Relaxed point defects in HgCdTeS (R3m)

Each is one defect in a periodic cell, named by the atoms that it adds and removes. Nearby atoms may have rearranged, and its site needn't be the most stable one. Unless it was free, the lattice is the bulk crystal's, which may come from another functional.

Sb in place of one Cd atom (Cd22Hg23S23SbTe23, charge +1), relaxed in r2SCAN+rVV10:
92
Lattice="0 2.5269 14.3403 13.1303 -2.5269 7.1701 10.9419 11.3712 0" pbc="T T T"
S 6.548 3.803 2.549
S 8.766 7.594 2.452
S 10.935 11.323 2.465
S 4.364 -0.004 2.601
Cd 4.382 2.529 3.214
Cd 8.717 2.547 3.204
Cd 6.582 6.335 3.151
Cd 10.915 6.321 3.172
Cd 13.109 10.102 3.213
Te 10.894 -1.28 6.034
Te 8.807 2.498 6.023
Te 13.154 2.493 6.021
Te 4.41 2.558 6.041
Te 6.598 6.324 5.979
Te 10.961 6.274 6.002
Te 15.327 6.313 5.996
Te 17.502 10.118 6.037
Te 8.785 10.117 6.059
Te 13.113 10.123 6.056
Hg 6.6 1.286 7.148
Hg 8.751 5.024 7.127
Hg 13.17 5.021 7.135
Hg 4.405 5.098 7.131
Hg 15.31 8.827 7.139
Hg 10.991 1.239 7.196
Hg 15.322 1.248 7.202
Hg 2.249 1.291 7.191
Hg 17.502 5.037 7.163
Hg 10.95 8.768 7.158
Hg 19.644 8.871 7.245
S 6.618 1.239 9.702
S 10.976 1.226 9.737
S 15.314 1.221 9.741
S 8.738 4.984 9.682
S 13.149 4.975 9.687
S 17.498 5.029 9.71
S 4.402 5.089 9.685
S 10.94 8.642 9.742
S 15.33 8.808 9.706
S 2.339 1.339 9.768
S 19.699 8.816 9.771
Sb 10.932 11.355 10.1
Cd 6.544 3.754 10.345
Cd 10.943 3.76 10.342
Cd 13.144 -0.069 10.381
Cd 8.794 -0.021 10.366
Cd 15.334 3.739 10.362
Cd 2.218 3.905 10.378
Cd 8.657 7.472 10.37
Cd 13.212 7.46 10.376
Cd 17.504 7.539 10.367
Cd 21.898 7.555 10.387
Cd 15.437 11.313 10.376
Te 10.963 11.368 12.935
Te 8.719 0.018 13.192
Te 13.145 -0.043 13.223
Te 10.963 3.745 13.176
Te 2.26 3.788 13.202
Te 6.58 3.835 13.177
Te 15.333 3.801 13.185
Te 8.791 7.536 13.195
Te 13.099 7.524 13.198
Te 17.5 7.573 13.196
Te 15.342 11.45 13.193
Hg 8.706 10.085 14.222
Hg 13.228 10.054 14.24
Hg 8.745 2.546 14.323
Hg 13.17 2.501 14.304
Hg 15.319 6.318 14.348
Hg 19.696 6.308 14.301
Hg 6.556 6.361 14.344
Hg 17.48 10.093 14.323
Hg 21.831 10.142 14.33
Hg 4.462 2.586 14.422
Hg 10.94 6.219 14.391
S 13.064 10.133 16.798
S 13.12 2.53 16.87
S 8.706 2.563 16.872
S 10.925 6.31 16.916
S 15.289 6.32 16.891
S 19.671 6.306 16.868
S 17.421 10.108 16.873
S 21.705 10.194 16.913
Cd 6.56 1.251 17.547
Cd 13.117 5.046 17.533
Cd 17.482 5.071 17.531
Cd 19.554 8.812 17.549
Cd 15.224 8.853 17.505
Cd 10.894 1.372 17.551
Te 17.487 5.05 20.364
Te 19.663 8.89 20.372
Hg 13.145 0.075 21.412

Sb in place of one Cd atom (Cd11Hg12S12SbTe12, charge +1), relaxed in HSE06:
48
Lattice="-8.7535 2.5269 -7.1701 -2.1884 -8.8442 -7.1701 -10.9419 1.2635 7.1701" pbc="T T T"
S -10.931 -6.33 -11.872
Cd -10.924 -3.851 -11.105
Te -4.413 -7.537 -8.307
Te -15.302 -3.765 -8.269
Te -10.941 -3.814 -8.254
Te -6.573 -3.81 -8.308
Te -8.722 -0.07 -8.306
Hg -17.49 -5.094 -7.283
Hg -13.155 -5.079 -7.163
Hg -10.937 -1.281 -7.157
Hg -8.75 -5.063 -7.134
Hg -4.415 -5.04 -7.127
Hg -15.241 -1.25 -7.139
Hg -6.563 -1.323 -7.13
S -17.568 -5.047 -4.716
S -19.7 -1.356 -4.703
S -13.251 -5.065 -4.568
S -4.313 -5.061 -4.601
S -8.566 -4.96 -4.577
S -15.303 -1.28 -4.609
S -10.915 -1.267 -4.605
S -6.521 -1.23 -4.602
S -13.108 2.524 -4.606
Sb -10.948 -6.342 -4.194
Cd -15.473 -6.373 -3.954
Cd -17.501 -2.554 -3.974
Cd -10.919 1.261 -3.957
Cd -6.458 -6.338 -3.926
Cd -13.112 -2.486 -3.933
Cd -4.376 -2.545 -3.94
Cd -8.699 -2.445 -3.927
Cd -15.261 1.22 -3.936
Cd -6.585 1.284 -3.938
Te -10.977 -6.343 -1.353
Te -8.699 -2.569 -1.103
Te -13.166 -2.535 -1.123
Te -4.334 -2.506 -1.11
Te -15.334 1.214 -1.126
Te -10.925 1.252 -1.11
Te -6.589 1.261 -1.087
Hg -10.955 -3.759 -0.091
Hg -0.115 -0.077 -0.093
Hg -8.775 -0.057 0.006
Hg -13.127 -0.008 -0.011
Hg -4.39 0.012 0.013
S -13.142 -0.029 2.54
S -8.807 -0.14 2.6
Cd -11.046 -1.405 3.218
